Relaxed point defects in Zr5Ga5Sn3In7 (Cccm)

Each is one defect in a periodic cell, named by the atoms that it adds and removes. Nearby atoms may have rearranged, and its site needn't be the most stable one. Unless it was free, the lattice is the bulk crystal's, which may come from another functional.

One interstitial H atom (Ga20HIn28Sn12Zr20), relaxed in r2SCAN with the lattice free:
81
Lattice="-2.9329 -14.6637 9.6457 -8.7897 -14.6647 19.2927 5.8604 29.3247 -38.5888" pbc="T T T"
Zr 4.414 24.881 -33.761
In 2.919 23.49 -31.347
In 2.94 17.594 -26.532
Ga 1.405 13.146 -24.132
Zr 1.512 16.094 -24.128
In 0.005 14.671 -21.768
In -0.027 11.746 -21.728
Sn 2.927 14.661 -21.7
Ga -1.559 13.008 -19.425
Zr 1.458 7.331 -19.293
Zr -1.518 10.203 -19.296
Ga 1.402 10.299 -19.294
Zr 1.422 13.265 -19.289
H -0.396 14.252 -18.826
Sn -0.003 5.873 -16.878
Sn -2.94 8.778 -16.877
In -0.012 8.828 -16.886
In -2.951 11.716 -16.873
In -0.024 11.751 -16.881
Ga -1.51 4.358 -14.471
Zr -1.47 7.326 -14.469
Ga 1.458 7.327 -14.466
Zr 1.479 10.215 -14.477
Ga -1.434 10.296 -14.469
In -2.927 2.921 -12.063
In 0.005 2.939 -12.056
In -2.931 5.834 -12.052
Sn -0.003 5.876 -12.06
Sn -2.94 8.786 -12.059
In -0.012 8.829 -12.052
Ga -1.479 1.549 -9.681
Zr -4.391 1.374 -9.638
Ga -4.344 4.354 -9.647
Zr -1.42 4.445 -9.644
Sn -5.852 -0.011 -7.235
Sn -0.006 0.01 -7.244
In -2.919 2.918 -7.24
In 0.008 2.942 -7.231
In -2.914 0.022 -7.058
Ga -1.522 -1.524 -4.793
Zr -4.454 -1.445 -4.809
Zr -1.41 1.449 -4.795
Ga -4.352 1.522 -4.78
In -5.891 -2.938 -2.396
In -2.962 -2.921 -2.401
In -2.931 -0.002 -2.401
Ga -4.401 -7.33 -0.002
Zr -1.47 -7.33 0.001
Zr -4.454 -4.434 0.002
Ga -1.527 -4.366 -0.003
Ga -4.379 -1.51 0.004
Zr -1.445 -1.43 0
In -5.862 -8.831 2.406
Sn -2.934 -8.785 2.418
Sn -5.872 -5.877 2.413
In -2.941 -5.833 2.405
In -5.885 -2.934 2.403
In -2.95 -2.918 2.406
Ga -4.439 -10.299 4.825
Zr -7.358 -10.225 4.821
Zr -4.403 -7.335 4.825
Ga -1.472 -7.333 4.821
Ga -4.364 -4.367 4.806
In -5.854 -11.748 7.248
In -5.861 -8.839 7.244
Sn -2.932 -8.789 7.235
Sn -5.869 -5.891 7.231
In -2.921 -11.732 7.254
Zr -7.362 -13.233 9.649
Ga -4.431 -13.155 9.65
Ga -4.397 -7.347 9.648
Ga -7.276 -10.299 9.652
Zr -4.348 -10.232 9.653
In -5.859 -14.663 12.051
In -5.854 -11.747 12.056
Zr -7.384 -16.097 14.452
Ga -7.273 -13.147 14.456
In -8.832 -17.626 16.836
Sn -8.785 -14.673 16.877
In -8.792 -23.498 21.703
Zr -10.289 -24.887 24.124
